Relaxed crystal structures

Ba2VO(PO4)2 (C2/c), relaxed in r2SCAN+U:
{"group": "C2/c", "cell": {"a": 17.633, "b": 5.483, "c": 9.453, "beta": 110.28}, "sites": [["Ba", "8f", 0.1628, 0.0183, 0.3271], ["V", "4e", 0, 0.5655, 0.25], ["P", "8f", 0.1306, 0.4687, 0.5743], ["O", "4e", 0, 0.8626, 0.25], ["O", "8f", 0.0557, 0.4008, 0.4351], ["O", "8f", 0.1037, 0.4867, 0.7149], ["O", "8f", 0.1693, 0.2901, 0.0581], ["O", "8f", 0.1909, 0.2571, 0.6016]]}
